Relaxed structures: SrPdAg4

Biaxial strain was applied to SrPdAg4 in the (10-10) plane. Positive strain is tensile. The atoms and the rest of the lattice relaxed, so that the only stress is the imposed one.

SrPdAg4 (P-6m2), relaxed in SG4 (VASP):
{"group": "P-6m2", "cell": {"a": 5.563, "c": 4.525}, "sites": [["Ag", "1e", "2/3", "1/3", 0], ["Ag", "3k", 0.0018, 0.5009, 0.5], ["Pd", "1c", "1/3", "2/3", 0], ["Sr", "1a", 0, 0, 0]]}

SrPdAg4 (P-6m2), -1% biaxial strain in the (10-10) plane, relaxed in r2SCAN (our DFT code):
{"group": "Amm2", "cell": {"a": 4.523, "b": 5.562, "c": 9.827}, "sites": [["Ag", "2a", 0, 0, 0.6669], ["Ag", "2b", 0.5, 0, 0.4991], ["Ag", "4e", 0.5, 0.2487, 0.2505], ["Pd", "2a", 0, 0, 0.3336], ["Sr", "2a", 0, 0, 0.9994]]}

SrPdAg4 (P-6m2), -1% biaxial strain in the (10-10) plane, relaxed in PBEsol (our DFT code):
{"group": "Amm2", "cell": {"a": 4.479, "b": 5.499, "c": 9.711}, "sites": [["Ag", "2a", 0, 0, 0.6669], ["Ag", "2b", 0.5, 0, 0.4991], ["Ag", "4e", 0.5, 0.2488, 0.2505], ["Pd", "2a", 0, 0, 0.3336], ["Sr", "2a", 0, 0, 0.9994]]}

SrPdAg4 (P-6m2), -1% biaxial strain in the (10-10) plane, relaxed in HSE06 (our DFT code):
{"group": "Amm2", "cell": {"a": 4.58, "b": 5.602, "c": 9.885}, "sites": [["Ag", "2a", 0, 0, 0.667], ["Ag", "2b", 0.5, 0, 0.499], ["Ag", "4e", 0.5, 0.2485, 0.2506], ["Pd", "2a", 0, 0, 0.3336], ["Sr", "2a", 0, 0, 0.9993]]}

SrPdAg4 (P-6m2), -2% biaxial strain in the (10-10) plane, relaxed in r2SCAN (our DFT code):
{"group": "Amm2", "cell": {"a": 4.478, "b": 5.506, "c": 9.942}, "sites": [["Ag", "2a", 0, 0, 0.6669], ["Ag", "2b", 0.5, 0, 0.4991], ["Ag", "4e", 0.5, 0.2487, 0.2507], ["Pd", "2a", 0, 0, 0.3341], ["Sr", "2a", 0, 0, 0.9986]]}

SrPdAg4 (P-6m2), -2% biaxial strain in the (10-10) plane, relaxed in PBEsol (our DFT code):
{"group": "Amm2", "cell": {"a": 4.434, "b": 5.443, "c": 9.818}, "sites": [["Ag", "2a", 0, 0, 0.6668], ["Ag", "2b", 0.5, 0, 0.4992], ["Ag", "4e", 0.5, 0.2489, 0.2506], ["Pd", "2a", 0, 0, 0.3341], ["Sr", "2a", 0, 0, 0.9987]]}

SrPdAg4 (P-6m2), -2% biaxial strain in the (10-10) plane, relaxed in HSE06 (our DFT code):
{"group": "Amm2", "cell": {"a": 4.533, "b": 5.545, "c": 9.984}, "sites": [["Ag", "2a", 0, 0, 0.667], ["Ag", "2b", 0.5, 0, 0.499], ["Ag", "4e", 0.5, 0.2486, 0.2507], ["Pd", "2a", 0, 0, 0.3342], ["Sr", "2a", 0, 0, 0.9985]]}

SrPdAg4 (P-6m2), -3% biaxial strain in the (10-10) plane, relaxed in r2SCAN (our DFT code):
{"group": "Amm2", "cell": {"a": 4.432, "b": 5.45, "c": 10.075}, "sites": [["Ag", "2a", 0, 0, 0.6664], ["Ag", "2b", 0.5, 0, 0.4991], ["Ag", "4e", 0.5, 0.2488, 0.2509], ["Pd", "2a", 0, 0, 0.3351], ["Sr", "2a", 0, 0, 0.9977]]}

SrPdAg4 (P-6m2), -3% biaxial strain in the (10-10) plane, relaxed in PBEsol (our DFT code):
{"group": "Amm2", "cell": {"a": 4.388, "b": 5.387, "c": 9.945}, "sites": [["Ag", "2a", 0, 0, 0.6662], ["Ag", "2b", 0.5, 0, 0.4992], ["Ag", "4e", 0.5, 0.2489, 0.2508], ["Pd", "2a", 0, 0, 0.3351], ["Sr", "2a", 0, 0, 0.9978]]}

SrPdAg4 (P-6m2), -3% biaxial strain in the (10-10) plane, relaxed in SG4 (VASP):
{"group": "Amm2", "cell": {"a": 4.389, "b": 5.396, "c": 9.952}, "sites": [["Ag", "2a", 0, 0, 0.6665], ["Ag", "2b", 0.5, 0, 0.4992], ["Ag", "4e", 0.5, 0.2489, 0.2508], ["Pd", "2a", 0, 0, 0.3347], ["Sr", "2a", 0, 0, 0.9981]]}

SrPdAg4 (P-6m2), -3% biaxial strain in the (10-10) plane, relaxed in HSE06 (our DFT code):
{"group": "Amm2", "cell": {"a": 4.487, "b": 5.489, "c": 10.107}, "sites": [["Ag", "2a", 0, 0, 0.6667], ["Ag", "2b", 0.5, 0, 0.4991], ["Ag", "4e", 0.5, 0.2486, 0.2508], ["Pd", "2a", 0, 0, 0.3351], ["Sr", "2a", 0, 0, 0.9974]]}

SrPdAg4 (P-6m2), -3% biaxial strain in the (10-10) plane, other dimensions held, relaxed in r2SCAN (our DFT code):
{"group": "Amm2", "cell": {"a": 4.432, "b": 5.45, "c": 9.732}, "sites": [["Ag", "2a", 0, 0, 0.6667], ["Ag", "2b", 0.5, 0, 0.4992], ["Ag", "4e", 0.5, 0.2489, 0.2505], ["Pd", "2a", 0, 0, 0.334], ["Sr", "2a", 0, 0, 0.9991]]}

SrPdAg4 (P-6m2), -3% biaxial strain in the (10-10) plane, other dimensions held, relaxed in PBEsol (our DFT code):
{"group": "Amm2", "cell": {"a": 4.388, "b": 5.387, "c": 9.62}, "sites": [["Ag", "2a", 0, 0, 0.6666], ["Ag", "2b", 0.5, 0, 0.4993], ["Ag", "4e", 0.5, 0.249, 0.2504], ["Pd", "2a", 0, 0, 0.3341], ["Sr", "2a", 0, 0, 0.9992]]}

SrPdAg4 (P-6m2), -3% biaxial strain in the (10-10) plane, other dimensions held, relaxed in HSE06 (our DFT code):
{"group": "Amm2", "cell": {"a": 4.487, "b": 5.489, "c": 9.801}, "sites": [["Ag", "2a", 0, 0, 0.6668], ["Ag", "2b", 0.5, 0, 0.4992], ["Ag", "4e", 0.5, 0.2488, 0.2505], ["Pd", "2a", 0, 0, 0.3341], ["Sr", "2a", 0, 0, 0.999]]}
